Relaxed structures from a DFT study of these cases:
- Mg on In's site with added H near the interface of amorphous HfO2 on amorphous In2O3
- Mg on In's site near the interface of amorphous HfO2 on amorphous In2O3

They can include metastable forms and reference structures, such as a clean host or a free molecule. Learned potentials proposed many of the starting structures, and made any amorphous part.

A periodic cell (HHf40In51MgO158), relaxed in r2SCAN:
251
Lattice="11 0 0 0 11 0 0 0 26.2338" pbc="T T T"
O 10.915 9.535 0.028
Hf 7.735 8.245 0.203
O 5.894 9.543 0.223
Hf 5.516 5.545 0.263
O 9.537 7.202 0.255
O 0.007 4.622 0.379
In 9.858 0.283 0.608
O 1.109 0.86 0.576
In 1.796 5.764 0.624
O 3.883 6.566 0.602
O 7.751 0.936 0.732
O 2.733 3.738 0.996
O 2.857 9.686 1.167
In 5.758 0.408 1.372
In 0.773 2.962 1.41
In 4.453 8.384 1.523
O 3.798 1.318 1.583
O 8.711 9.418 1.658
O 6.564 7.395 1.767
O 9.933 2.031 1.87
In 10.7 8.38 1.932
In 7.955 2.912 2.011
O 5.596 4.711 2.06
O 1.458 7.276 2.154
In 2.165 0.183 2.472
O 6.112 2.092 2.627
In 4.207 3.144 2.654
O 0.982 4.756 2.878
O 5.654 10.142 3.139
O 0.242 10.2 3.092
O 8.23 4.716 3.163
O 1.369 1.97 3.291
In 7.52 9.111 3.317
In 6.444 6.027 3.471
O 4.316 7.505 3.476
In 10.17 5.4 3.667
O 9.894 7.496 3.742
In 2.402 6.475 3.804
In 10.306 1.436 3.898
O 8.277 1.966 4.029
O 3.485 4.58 4.141
In 6.354 0.943 4.505
O 2.725 10.526 4.486
O 4.276 2.066 4.564
In 1.587 3.614 4.64
O 7.111 7.62 4.649
O 10.426 3.45 4.796
In 4.331 9.068 4.939
O 7.957 10.421 4.861
In 0.847 9.586 5.055
In 8.231 3.643 5.341
O 2.292 8.036 5.345
O 6.363 5.055 5.384
O 1.213 5.593 5.528
O 10.78 0.466 5.665
O 9.189 5.501 5.741
In 4.78 3.727 5.765
In 8.908 7.528 5.752
O 5.16 10.829 6.035
In 3.224 0.884 6.074
O 6.669 2.45 6.105
O 1.828 2.556 6.438
O 10.378 8.864 6.461
In 9.061 10.591 6.581
O 4.756 8.044 6.727
In 10.744 4.787 6.987
In 2.544 6.655 6.979
In 5.986 6.319 7.124
O 4.14 5.221 7.176
O 4.24 2.347 7.394
O 9.656 2.962 7.425
In 0.359 1.51 7.542
O 7.539 7.801 7.463
O 1.914 10.839 7.534
In 6.016 1.314 7.717
O 7.489 10.815 7.915
O 1.557 4.937 8.101
In 5.912 9.266 8.134
O 10.279 6.459 8.2
O 10.198 10.972 8.387
In 2.934 3.506 8.482
O 7.271 5.101 8.555
In 0.409 9.126 8.583
O 1.851 7.615 8.68
O 4.688 10.925 8.849
In 8.506 6.885 9.11
O 5.346 7.397 9.219
In 8.672 3.28 9.301
H 4.38 7.341 9.281
O 1.521 2.067 9.369
In 2.667 0.221 9.537
O 6.644 2.264 9.502
In 0.76 5.943 9.745
O 9.649 8.714 9.715
O 10.382 4.299 9.9
In 8.692 10.655 9.932
O 4.021 4.082 10.111
In 6.025 4.357 10.115
O 6.725 9.72 10.211
O 1.383 9.868 10.433
O 9.363 1.659 10.63
In 5.674 0.52 10.699
In 0.33 2.843 11.067
O 7.91 7.127 11.073
Mg 5.912 7.755 11.118
O 7.813 4.078 11.236
O 3.706 0.832 11.265
O 1.615 4.659 11.457
O 0.449 7.073 11.466
O 5.722 5.752 11.66
O 3.644 7.341 11.75
In 9.636 8.162 11.83
In 3.639 5.224 11.914
In 1.973 8.535 11.93
O 8.961 10.172 12.068
O 6.747 0.943 12.369
In 8.243 2.432 12.4
O 1.015 1.558 12.719
In 7.633 5.676 12.68
O 10.197 3.602 12.82
O 5.924 8.675 12.838
In 3.154 1.929 12.908
In 0.189 5.457 12.982
O 4.426 3.494 13.054
O 0.157 8.992 13.308
In 10.497 10.951 13.297
O 9.41 6.678 13.362
In 7.206 10.167 13.408
O 3.131 9.123 13.612
O 9.259 1.508 14.013
O 7.187 3.459 14.118
O 3.874 5.809 14.072
Hf 4.585 7.782 14.09
O 1.453 4.051 14.237
O 6.477 6.053 14.387
O 3.743 0.939 14.617
Hf 0.115 2.651 14.587
Hf 5.295 4.238 14.759
O 0.702 6.479 14.786
O 8.695 9.277 14.753
In 2.283 10.427 14.928
O 0.525 0.559 15.129
O 6.918 0.38 15.188
Hf 10.403 8.031 15.198
Hf 2.37 5.532 15.525
O 5.854 8.384 15.478
Hf 7.935 2.244 15.621
O 9.662 3.652 15.636
O 1.132 8.908 15.795
O 3.532 3.833 15.907
O 3.298 7.257 16.103
O 9.059 6.552 16.162
Hf 4.913 0.655 16.302
O 5.888 2.648 16.252
Hf 6.973 6.944 16.278
O 3.667 10.005 16.527
O 9.196 0.879 16.626
O 0.913 2.506 16.583
O 5.671 5.383 16.614
Hf 8.132 10.136 16.574
O 9.919 9.137 16.99
Hf 9.335 4.831 17.25
Hf 2.402 8.566 17.327
Hf 0.113 0.871 17.446
O 1.793 5.122 17.41
O 8.021 3.297 17.461
O 7.357 8.482 17.555
O 6.339 10.927 17.554
O 3.647 1.318 17.708
Hf 2.573 3.169 17.663
Hf 6.233 4.084 17.981
O 0.764 7.479 18.128
O 1.286 10.347 18.095
O 7.593 5.713 18.21
O 4.384 3.618 18.541
O 10.589 4.543 18.747
O 8.556 10.28 18.851
O 10.043 1.631 19.041
O 1.461 1.722 18.958
Hf 10.251 8.709 18.978
Hf 6.57 9.713 19.118
O 3.152 9.025 19.253
Hf 2.89 0.166 19.364
Hf 1.241 5.875 19.35
O 5.813 7.91 19.494
O 2.106 3.928 19.654
O 3.2 6.24 19.656
O 9.066 7.349 19.82
O 4.936 10.767 19.875
Hf 0.206 3.015 20.12
O 6.16 4.537 20.074
Hf 7.163 6.475 20.186
Hf 8.935 0.627 20.433
O 10.548 10.072 20.426
Hf 4.082 3.78 20.51
O 7.204 1.86 20.582
O 0.492 7.595 20.62
Hf 4.032 7.689 20.577
O 3.682 1.782 20.741
O 7.17 10.313 21.052
O 0.284 5.031 21.166
O 2.013 10.797 21.233
O 9.571 2.566 21.332
O 8.443 5.228 21.282
Hf 5.586 0.86 21.458
O 5.512 6.65 21.578
Hf 7.462 3.555 21.808
Hf 9.892 6.647 21.836
Hf 0.901 9.201 21.831
O 1.091 2.563 21.981
O 3.192 4.788 22.006
O 7.835 7.672 21.966
O 5.37 2.942 22.119
O 2.797 8.086 22.117
O 9.263 0.227 22.397
O 4.3 0.021 22.733
O 10.034 8.617 22.684
Hf 2.483 1.141 22.817
Hf 8.04 9.634 22.893
Hf 1.306 4.536 23.013
O 0.604 6.532 23.235
Hf 10.236 1.861 23.264
O 6.509 4.802 23.252
Hf 6.586 6.818 23.394
O 8.201 2.804 23.488
O 6.824 0.335 23.581
Hf 4.464 4.441 23.602
O 6.186 8.849 23.644
O 0.802 0.628 23.722
O 3.014 2.871 23.829
O 9.132 6.368 23.879
O 1.202 9.079 23.887
O 10.734 3.742 23.98
O 4.644 6.445 24.086
Hf 2.683 7.352 24.074
O 2.503 5.285 24.506
Hf 5.069 10.357 24.526
Hf 10.494 7.938 24.707
O 8.618 9.104 24.816
O 3.131 0.454 24.858
O 3.585 8.951 24.94
O 9.405 1.21 25.027
Hf 7.457 1.811 25.086
In 9.401 4.832 25.324
O 4.966 3.92 25.511
O 6.909 6.626 25.493
O 5.49 1.193 25.577
O 1.313 7.423 25.644
Hf 1.853 10.09 25.636
In 3.539 2.269 25.872
O 7.862 3.655 26.18

A periodic cell (HHf40In51MgO158), relaxed in r2SCAN:
251
Lattice="11 0 0 0 11 0 0 0 26.2338" pbc="T T T"
O 10.908 9.531 0.027
Hf 7.717 8.22 0.208
O 5.885 9.542 0.21
Hf 5.488 5.603 0.28
O 9.526 7.193 0.257
O 10.986 4.619 0.415
In 9.848 0.277 0.616
O 1.091 0.871 0.564
O 3.834 6.598 0.58
O 7.75 0.917 0.728
In 1.771 5.772 0.702
O 2.722 3.746 0.988
O 2.84 9.72 1.141
In 5.746 0.416 1.358
In 0.773 2.947 1.403
In 4.408 8.4 1.548
O 3.791 1.336 1.573
O 6.472 7.327 1.677
O 8.69 9.388 1.659
O 9.923 2.023 1.874
In 10.709 8.394 1.937
In 7.95 2.921 2.019
O 5.557 4.713 2.054
O 1.494 7.339 2.173
In 2.156 0.196 2.468
O 6.107 2.093 2.614
In 4.193 3.155 2.663
O 1.021 4.808 2.874
O 8.229 4.766 3.053
O 0.222 10.23 3.092
O 5.612 10.153 3.109
O 1.377 1.992 3.283
In 7.48 9.183 3.309
In 6.455 6.003 3.454
O 4.287 7.537 3.5
In 10.151 5.364 3.606
O 9.972 7.474 3.732
In 10.292 1.445 3.901
In 2.379 6.505 3.856
O 8.263 2.033 4.05
O 3.496 4.593 4.159
In 6.332 0.988 4.511
O 7.138 7.623 4.54
O 2.708 10.556 4.482
O 4.291 2.088 4.576
In 1.594 3.639 4.648
O 10.447 3.454 4.742
O 7.941 10.485 4.838
In 4.294 9.079 4.977
In 0.842 9.621 5.068
O 6.391 5.075 5.404
O 2.277 8.072 5.387
In 8.275 3.617 5.459
O 1.27 5.605 5.578
O 10.731 0.475 5.674
O 9.229 5.491 5.684
In 8.945 7.517 5.658
In 4.797 3.755 5.787
O 5.138 10.834 6.026
In 3.212 0.906 6.076
O 6.662 2.449 6.145
O 1.811 2.568 6.446
O 10.39 8.87 6.453
In 9.015 10.543 6.589
O 4.68 8.033 6.78
In 10.759 4.857 6.994
In 2.617 6.717 7.055
O 4.16 5.211 7.228
In 5.999 6.356 7.158
O 7.629 7.869 7.257
O 4.224 2.346 7.402
O 9.643 3.009 7.384
In 0.338 1.519 7.531
O 1.893 10.85 7.527
In 5.989 1.295 7.734
O 7.45 10.787 7.935
O 1.556 4.963 8.137
In 5.908 9.225 8.198
O 10.16 6.438 8.263
O 10.161 10.997 8.382
In 2.928 3.522 8.488
O 7.336 4.999 8.527
In 0.332 9.124 8.563
O 1.755 7.624 8.709
O 4.671 10.913 8.881
In 8.322 6.984 9.07
O 5.921 7.329 9.141
In 8.64 3.32 9.282
O 1.531 2.051 9.387
In 2.651 0.196 9.537
O 6.611 2.263 9.521
In 0.665 5.938 9.74
O 9.572 8.742 9.713
O 10.38 4.243 9.908
In 8.668 10.696 9.942
In 6.006 4.457 10.08
O 4.026 4.009 10.152
O 6.723 9.797 10.308
O 1.321 9.879 10.429
O 9.326 1.681 10.636
In 5.659 0.595 10.717
In 0.315 2.816 11.072
O 7.949 7.104 11.14
Mg 6.031 7.806 11.052
O 7.751 4.103 11.266
O 3.674 0.654 11.374
O 1.592 4.642 11.476
O 0.375 7.047 11.464
O 5.654 5.834 11.652
In 9.607 8.172 11.83
In 3.612 5.178 11.922
In 1.863 8.527 11.894
O 3.445 7.284 12.119
O 8.945 10.184 12.087
O 6.709 0.979 12.424
In 8.218 2.45 12.399
O 0.991 1.547 12.747
In 7.611 5.679 12.702
O 10.179 3.606 12.838
O 5.819 8.715 12.811
In 3.121 1.933 12.9
O 4.452 3.439 13.036
In 0.17 5.455 12.983
H 3.817 9.979 13.018
O 0.178 8.992 13.289
In 10.45 10.935 13.34
O 9.404 6.705 13.422
In 7.173 10.164 13.391
O 3.216 9.399 13.516
O 9.237 1.526 14.022
O 3.896 5.675 14.118
Hf 4.657 7.619 14.11
O 7.199 3.515 14.156
O 1.457 4.032 14.241
O 6.385 6.125 14.355
O 3.741 0.965 14.63
Hf 0.094 2.656 14.592
O 8.722 9.307 14.729
Hf 5.272 4.179 14.774
O 0.696 6.449 14.804
In 2.253 10.52 15.026
O 6.917 0.368 15.196
O 0.467 0.566 15.157
Hf 10.396 8.007 15.18
Hf 2.366 5.489 15.516
O 5.893 8.386 15.463
Hf 7.938 2.241 15.631
O 9.662 3.652 15.657
O 1.165 8.896 15.729
O 3.528 3.776 15.921
O 3.309 7.288 15.959
O 9.042 6.54 16.164
Hf 4.936 0.643 16.31
O 5.896 2.622 16.267
Hf 6.983 6.939 16.304
O 3.696 9.983 16.501
O 9.187 0.877 16.636
O 0.919 2.502 16.593
O 5.69 5.355 16.6
Hf 8.141 10.129 16.568
O 9.932 9.113 16.967
Hf 9.328 4.824 17.269
Hf 2.41 8.549 17.294
O 1.848 5.127 17.418
Hf 0.11 0.877 17.464
O 8.025 3.285 17.481
O 7.374 8.472 17.554
O 6.347 10.911 17.565
O 3.659 1.292 17.719
Hf 2.582 3.145 17.682
Hf 6.239 4.072 17.994
O 1.333 10.353 18.014
O 0.782 7.475 18.102
O 7.585 5.708 18.218
O 4.395 3.595 18.55
O 10.612 4.54 18.732
O 8.576 10.267 18.837
O 10.042 1.64 19.045
O 1.466 1.701 18.973
Hf 10.245 8.684 18.969
Hf 6.584 9.697 19.126
O 3.152 9.018 19.217
Hf 1.26 5.87 19.349
Hf 2.907 0.144 19.376
O 5.816 7.894 19.472
O 3.205 6.261 19.641
O 2.12 3.918 19.657
O 9.054 7.342 19.813
O 4.948 10.723 19.909
Hf 0.217 3.01 20.131
O 6.164 4.519 20.086
Hf 7.157 6.463 20.206
Hf 8.949 0.613 20.433
O 10.573 10.056 20.396
Hf 4.103 3.733 20.526
O 7.217 1.836 20.58
O 0.489 7.575 20.597
Hf 4.035 7.7 20.575
O 3.691 1.75 20.753
O 7.204 10.288 21.043
O 0.294 5.012 21.157
O 2.011 10.774 21.234
O 9.583 2.55 21.338
O 8.46 5.205 21.264
Hf 5.621 0.824 21.503
O 5.505 6.663 21.57
Hf 7.476 3.536 21.806
Hf 9.901 6.623 21.837
Hf 0.906 9.174 21.83
O 1.099 2.542 21.98
O 3.212 4.769 21.989
O 7.84 7.646 21.97
O 5.389 2.904 22.13
O 2.79 8.074 22.115
O 9.287 0.205 22.392
O 10.035 8.598 22.671
O 4.285 10.989 22.732
Hf 2.499 1.129 22.818
Hf 8.05 9.618 22.892
Hf 1.324 4.521 23.01
O 6.507 4.804 23.212
O 0.623 6.521 23.208
Hf 10.248 1.846 23.273
Hf 6.576 6.817 23.399
O 6.805 0.341 23.521
O 8.22 2.8 23.488
Hf 4.47 4.443 23.61
O 6.184 8.851 23.628
O 0.821 0.615 23.746
O 3.024 2.867 23.816
O 9.162 6.344 23.874
O 1.188 9.061 23.893
O 10.759 3.723 23.992
O 4.645 6.453 24.089
Hf 2.667 7.34 24.091
O 2.523 5.272 24.478
Hf 5.063 10.344 24.532
Hf 10.486 7.921 24.713
O 8.602 9.079 24.81
O 3.147 0.475 24.861
O 3.562 8.963 24.93
O 9.402 1.173 25.015
Hf 7.466 1.812 25.09
In 9.409 4.82 25.33
O 4.979 3.945 25.516
O 6.927 6.596 25.463
O 5.503 1.194 25.558
O 1.278 7.365 25.641
Hf 1.835 10.13 25.61
In 3.56 2.296 25.869
O 7.889 3.614 26.165

A periodic cell (HHf40In51MgO158), relaxed in r2SCAN:
251
Lattice="11 0 0 0 11 0 0 0 26.2338" pbc="T T T"
O 10.898 9.53 0.027
O 9.535 7.171 0.225
Hf 7.711 8.224 0.191
O 5.917 9.528 0.178
Hf 5.554 5.572 0.333
O 0.037 4.623 0.403
In 9.861 0.29 0.617
O 1.083 0.852 0.586
In 1.832 5.771 0.615
O 3.904 6.575 0.601
O 7.758 0.928 0.737
O 2.743 3.733 1.005
O 2.862 9.678 1.155
In 5.76 0.377 1.37
In 0.785 2.959 1.435
O 3.8 1.307 1.587
In 4.454 8.383 1.602
O 6.508 7.279 1.686
O 8.683 9.349 1.663
O 9.916 2.036 1.9
In 10.703 8.344 1.933
In 7.928 2.905 2.057
O 5.597 4.631 2.085
O 1.49 7.272 2.144
In 2.15 0.16 2.474
O 6.12 2.002 2.679
In 4.21 3.094 2.699
O 1.01 4.755 2.917
O 8.245 4.782 2.975
O 5.556 9.992 3.022
O 0.219 10.178 3.072
O 1.377 1.955 3.294
In 7.459 9.104 3.3
In 6.462 5.936 3.493
O 4.296 7.421 3.52
In 10.135 5.314 3.636
In 2.367 6.432 3.833
O 9.985 7.436 3.758
In 10.284 1.454 3.915
O 8.25 2.043 4.132
O 3.519 4.503 4.184
O 2.691 10.495 4.468
In 6.334 0.934 4.611
O 4.317 1.991 4.624
O 7.13 7.565 4.566
In 1.607 3.59 4.669
O 10.46 3.428 4.802
O 7.903 10.436 4.817
In 4.263 8.975 4.983
In 0.818 9.567 5.044
O 6.408 4.949 5.431
O 2.261 8.02 5.365
In 8.259 3.537 5.612
O 1.301 5.564 5.592
O 10.704 0.44 5.658
O 9.202 5.442 5.701
In 8.936 7.473 5.682
In 4.805 3.625 5.848
O 5.107 10.675 6.036
In 3.213 0.811 6.079
O 6.632 2.328 6.288
O 1.84 2.515 6.445
O 10.357 8.855 6.446
In 8.984 10.536 6.576
O 4.66 7.86 6.775
In 10.774 4.832 6.979
In 2.638 6.661 7.048
O 4.151 5.071 7.246
In 6.012 6.209 7.195
O 7.608 7.784 7.286
O 9.651 2.982 7.395
In 0.325 1.49 7.506
O 4.173 2.169 7.526
O 1.854 10.807 7.48
O 7.423 10.725 7.93
In 5.949 1.211 7.98
In 5.928 9.073 8.133
O 1.536 4.926 8.154
O 10.179 6.439 8.225
O 10.123 10.98 8.368
In 2.92 3.497 8.509
O 7.383 4.946 8.539
In 0.298 9.079 8.534
O 1.756 7.603 8.67
O 4.65 10.655 8.979
In 8.354 6.894 9.101
O 5.919 7.136 9.165
In 8.639 3.241 9.288
In 2.604 0.225 9.441
O 1.461 2.072 9.364
O 6.719 2.324 9.536
In 0.658 5.961 9.729
O 9.548 8.7 9.724
O 10.296 4.273 9.947
In 8.633 10.646 9.935
O 4.034 4.12 10.136
In 6.036 4.378 10.093
O 6.83 9.491 10.167
O 1.261 9.912 10.318
O 9.281 1.611 10.705
Mg 6.249 7.681 11.017
In 0.251 2.867 11.098
In 5.302 10.624 11.063
O 8.073 6.831 11.237
O 3.529 0.662 11.278
O 7.664 3.969 11.367
O 1.559 4.684 11.394
O 0.375 7.145 11.416
O 5.545 5.907 11.676
In 9.573 8.189 11.841
In 3.526 5.164 11.931
In 1.766 8.736 11.906
O 8.733 10.122 12.155
In 7.827 2.105 12.272
O 3.103 7.195 12.288
O 5.473 8.882 12.421
O 6.399 0.65 12.46
H 5.943 5.786 12.56
O 1.05 1.847 12.765
In 3.194 1.927 12.834
O 10.148 4 12.926
In 8.35 5.264 12.869
O 4.43 3.528 12.994
In 0.452 5.673 13.002
O 0.105 9.08 13.3
O 9.606 6.855 13.53
O 3.01 9.463 13.471
In 6.987 9.918 13.574
In 10.116 10.849 13.632
O 9.237 1.681 13.901
Hf 4.223 7.912 13.947
O 7.095 3.176 14.049
O 6.828 5.728 14.236
O 4.107 5.816 14.155
O 1.535 4.199 14.254
Hf 0.127 2.806 14.515
O 3.758 1.107 14.648
Hf 5.367 4.171 14.726
O 6.053 8.29 14.829
O 8.781 9.408 14.782
O 0.846 6.569 14.9
In 2.248 10.645 14.933
O 0.461 0.701 15.121
O 6.938 0.349 15.242
Hf 10.46 8.019 15.214
Hf 2.523 5.557 15.54
Hf 7.972 2.26 15.635
O 9.613 3.708 15.635
O 1.125 9.073 15.76
O 3.598 3.829 15.915
O 3.332 7.451 15.906
Hf 7.011 6.952 16.028
O 9.058 6.575 16.157
Hf 4.952 0.731 16.31
O 5.938 2.699 16.286
O 3.77 10.047 16.393
O 0.944 2.638 16.542
O 5.739 5.443 16.512
O 9.252 0.909 16.596
Hf 8.166 10.179 16.651
O 9.887 9.06 17.019
Hf 9.321 4.87 17.281
O 7.105 8.547 17.287
Hf 2.409 8.684 17.262
Hf 0.167 0.997 17.419
O 1.961 5.223 17.43
O 8.036 3.318 17.502
O 6.367 0.068 17.627
O 3.676 1.35 17.729
Hf 2.615 3.221 17.673
Hf 6.254 4.156 17.959
O 1.378 10.466 17.991
O 0.842 7.547 18.101
O 7.609 5.743 18.217
O 4.414 3.686 18.542
O 10.659 4.597 18.702
O 8.542 10.234 18.828
O 1.482 1.798 18.941
O 10.058 1.666 19.024
Hf 10.277 8.704 18.992
Hf 6.529 9.755 19.11
O 3.186 9.094 19.171
Hf 1.3 5.931 19.347
Hf 2.92 0.225 19.388
O 5.852 7.931 19.451
O 2.142 3.981 19.659
O 3.235 6.316 19.681
O 9.058 7.378 19.793
O 4.937 10.749 19.953
Hf 0.225 3.068 20.124
O 6.184 4.554 20.081
Hf 7.171 6.493 20.19
Hf 8.95 0.647 20.416
O 10.573 10.111 20.387
Hf 4.12 3.794 20.526
O 7.22 1.868 20.588
O 0.497 7.625 20.593
Hf 4.063 7.783 20.56
O 3.707 1.81 20.739
O 7.204 10.318 21.025
O 0.302 5.055 21.152
O 2.008 10.837 21.22
O 9.587 2.582 21.32
O 8.479 5.238 21.255
Hf 5.636 0.867 21.534
O 5.508 6.711 21.54
Hf 7.48 3.576 21.798
Hf 9.91 6.652 21.84
Hf 0.908 9.234 21.831
O 1.108 2.596 21.969
O 3.213 4.793 22.009
O 7.849 7.67 21.97
O 5.393 2.943 22.14
O 2.797 8.151 22.083
O 9.271 0.245 22.374
O 4.271 0.042 22.743
O 10.04 8.636 22.662
Hf 2.486 1.17 22.831
Hf 8.049 9.647 22.877
Hf 1.324 4.549 23.015
O 6.505 4.846 23.197
O 0.66 6.566 23.192
Hf 10.232 1.889 23.266
Hf 6.547 6.857 23.379
O 6.793 0.376 23.507
O 8.204 2.819 23.481
Hf 4.476 4.464 23.623
O 6.174 8.892 23.593
O 0.795 0.656 23.707
O 3.024 2.891 23.837
O 9.21 6.366 23.866
O 1.193 9.109 23.879
O 10.746 3.764 23.983
O 4.615 6.489 24.02
Hf 2.669 7.372 24.044
O 2.511 5.302 24.511
Hf 5.056 10.364 24.529
Hf 10.495 7.953 24.7
O 8.598 9.087 24.795
O 3.121 0.479 24.883
O 3.573 8.973 24.908
O 9.397 1.203 25.016
Hf 7.467 1.846 25.101
In 9.422 4.875 25.374
O 6.915 6.608 25.439
O 4.996 3.959 25.52
O 5.507 1.198 25.577
O 1.315 7.435 25.629
Hf 1.851 10.093 25.647
In 3.57 2.294 25.885
O 7.886 3.642 26.178

A periodic cell (HHf40In51MgO158, charge +2), relaxed in HSE06:
251
Lattice="11 0 0 0 11 0 0 0 26.2338" pbc="T T T"
O 10.868 9.51 0.016
Hf 7.718 8.131 0.247
Hf 5.567 5.517 0.308
O 9.518 7.196 0.314
O 5.782 9.479 0.305
O 10.956 4.539 0.383
O 3.853 6.446 0.498
O 1.026 0.866 0.577
In 1.772 5.65 0.562
In 9.808 0.242 0.666
O 7.714 0.878 0.753
O 2.688 3.672 0.991
O 2.722 9.727 1.115
In 4.198 8.309 1.308
In 5.711 0.368 1.411
In 0.725 2.902 1.406
O 3.773 1.306 1.613
O 6.496 7.128 1.577
O 8.644 9.389 1.679
O 9.874 1.983 1.947
In 10.754 8.346 1.883
In 7.914 2.886 2.028
O 1.517 7.218 2.037
O 5.575 4.638 2.092
In 2.098 0.196 2.458
O 6.105 2.047 2.639
In 4.213 3.109 2.682
O 0.94 4.738 2.867
O 8.204 4.715 3.149
O 0.244 10.154 3.058
O 1.314 1.976 3.304
O 4.271 7.574 3.319
O 5.643 10.279 3.309
In 6.404 6.051 3.417
In 7.512 9.345 3.362
In 10.133 5.393 3.579
In 2.388 6.488 3.733
O 10.042 7.476 3.702
In 10.259 1.551 3.998
O 8.229 2.072 4.113
O 3.489 4.573 4.121
O 7.176 7.672 4.41
O 2.707 10.633 4.522
In 6.342 1.046 4.618
In 1.593 3.65 4.6
O 4.371 2.1 4.66
In 4.245 9.12 4.782
O 10.422 3.521 4.895
In 0.807 9.648 5.018
O 7.901 10.524 5.013
O 2.254 8.099 5.199
In 8.138 3.795 5.318
O 6.337 5.151 5.388
O 1.305 5.648 5.496
In 8.936 7.612 5.564
O 10.719 0.521 5.71
O 9.2 5.595 5.667
In 4.771 3.806 5.825
In 3.243 0.956 6.135
O 5.145 10.82 6.216
O 6.703 2.524 6.254
O 1.87 2.623 6.382
O 10.375 8.934 6.439
O 4.623 8.031 6.574
In 9.01 10.582 6.715
In 10.787 4.921 6.833
In 2.625 6.787 6.881
O 7.612 8.017 7.126
O 4.147 5.311 7.188
In 5.989 6.465 7.17
In 0.377 1.716 7.52
O 4.226 2.425 7.484
O 1.958 10.983 7.62
O 9.846 3.233 7.688
In 5.706 9.475 7.82
In 6.063 1.52 7.956
O 1.507 5.06 8.091
O 7.496 10.89 8.261
O 10.238 0.186 8.357
O 1.596 7.736 8.391
In 2.965 3.709 8.532
O 9.827 6.104 8.472
In 0.495 9.44 8.51
O 7.206 5.296 8.614
O 5.949 7.84 9.047
O 4.792 0.031 9.104
In 8.185 7.382 9.059
O 1.541 2.235 9.352
In 9.038 4.153 9.406
In 0.646 6.237 9.544
In 2.72 0.445 9.605
O 9.686 8.905 9.6
O 6.427 2.421 9.756
In 8.919 0.09 9.975
O 4.04 4.389 10.094
In 6.06 4.468 10.167
O 1.458 10.001 10.369
O 9.493 2.019 10.609
O 10.705 4.641 10.552
Mg 5.446 7.802 10.919
In 5.451 0.938 10.969
O 7.871 7.54 11.145
In 0.462 2.786 11.154
O 7.918 4.381 11.28
O 3.517 7.381 11.252
O 3.502 1.264 11.396
O 0.563 7.109 11.4
O 5.741 5.966 11.644
In 9.765 8.268 11.699
O 5.57 9.752 11.744
In 2.013 8.614 11.8
O 9.009 10.248 11.919
O 1.92 4.26 11.963
In 3.698 5.409 11.953
O 7.068 1.039 12.138
H 4.78 9.715 12.312
In 8.372 2.668 12.408
In 7.603 6.058 12.634
O 0.899 1.467 12.834
In 0.191 5.424 12.762
O 10.25 3.612 13.019
In 2.921 2.444 13.086
O 4.561 3.693 13.109
O 0.266 9.036 13.198
In 7.247 10.268 13.212
O 9.511 6.816 13.298
O 3.229 9.166 13.45
In 10.38 10.878 13.438
O 6.13 8.466 13.87
O 9.22 1.477 14.022
O 3.83 6.114 14.122
O 7.185 3.254 14.158
O 1.624 3.756 14.442
O 6.74 5.843 14.511
O 3.657 1.03 14.568
Hf 0.093 2.554 14.649
O 0.772 6.334 14.632
O 8.876 9.38 14.575
Hf 5.467 4.179 14.804
Hf 4.237 8.021 14.76
In 2.238 10.49 14.75
O 6.89 0.253 15.084
Hf 10.48 7.918 15.057
O 0.479 0.472 15.231
O 6.284 8.374 15.311
Hf 2.392 5.39 15.505
Hf 7.949 2.097 15.643
O 1.232 8.812 15.644
O 9.629 3.476 15.72
O 3.653 3.829 15.967
O 3.826 9.692 16.072
Hf 4.907 0.621 16.186
O 9.191 6.343 16.178
O 5.902 2.518 16.26
Hf 7.203 6.674 16.364
O 3.326 7.122 16.369
Hf 8.122 9.978 16.459
O 9.172 0.701 16.628
O 0.888 2.429 16.674
O 5.739 5.282 16.68
O 9.878 8.907 16.888
Hf 9.377 4.624 17.322
O 1.754 4.997 17.374
Hf 2.276 8.54 17.375
O 6.299 10.788 17.442
Hf 0.102 0.791 17.464
O 8.005 3.135 17.528
O 7.267 8.349 17.452
O 3.57 1.062 17.587
Hf 2.594 3.077 17.658
Hf 6.241 3.933 18.026
O 1.3 10.271 18.028
O 0.77 7.401 18.096
O 7.662 5.573 18.216
O 4.434 3.298 18.581
O 10.626 4.415 18.797
O 8.546 10.139 18.788
Hf 10.173 8.585 18.944
O 1.5 1.623 18.995
O 10.051 1.54 19.054
Hf 6.555 9.656 19.068
O 3.214 9.028 19.165
Hf 1.255 5.767 19.341
Hf 2.92 0.119 19.43
O 5.836 7.858 19.48
O 2.157 3.849 19.626
O 3.173 6.237 19.597
O 8.994 7.278 19.812
O 4.981 10.73 19.89
O 6.132 4.458 20.069
Hf 0.238 2.898 20.153
Hf 7.139 6.396 20.223
Hf 8.948 0.517 20.436
O 10.53 9.955 20.365
Hf 4.113 3.628 20.538
Hf 4.027 7.649 20.538
O 7.228 1.773 20.612
O 0.431 7.478 20.556
O 3.664 1.66 20.817
O 7.209 10.219 21.022
O 0.309 4.905 21.158
O 1.968 10.697 21.249
O 8.455 5.119 21.255
O 9.605 2.422 21.356
Hf 5.651 0.746 21.535
O 5.465 6.604 21.522
Hf 7.467 3.47 21.836
Hf 9.901 6.523 21.845
Hf 0.866 9.077 21.8
O 1.112 2.448 21.994
O 3.209 4.68 21.976
O 7.812 7.537 22.004
O 5.394 2.83 22.131
O 2.766 8.043 22.058
O 9.29 0.102 22.401
O 10.005 8.496 22.657
O 4.276 10.916 22.742
Hf 2.509 1.064 22.824
Hf 8.031 9.532 22.891
Hf 1.334 4.434 22.992
O 0.691 6.471 23.121
O 6.469 4.77 23.187
Hf 10.243 1.744 23.294
Hf 6.458 6.795 23.382
O 6.787 0.295 23.524
O 8.227 2.768 23.526
Hf 4.445 4.384 23.619
O 6.137 8.826 23.614
O 0.839 0.559 23.816
O 3.022 2.808 23.82
O 9.287 6.232 23.91
O 1.143 9.009 23.866
O 10.779 3.619 23.974
O 4.553 6.418 23.992
Hf 2.604 7.289 24.039
O 2.494 5.207 24.483
Hf 5.022 10.296 24.551
Hf 10.451 7.857 24.712
O 8.555 8.975 24.797
O 3.155 0.447 24.874
O 9.373 1.105 25.041
O 3.495 8.914 24.955
Hf 7.442 1.741 25.108
In 9.41 4.652 25.267
O 6.904 6.561 25.392
O 4.989 3.88 25.512
Hf 1.75 10.154 25.545
O 5.493 1.115 25.593
O 1.225 7.278 25.594
In 3.562 2.257 25.885
O 7.859 3.571 26.191
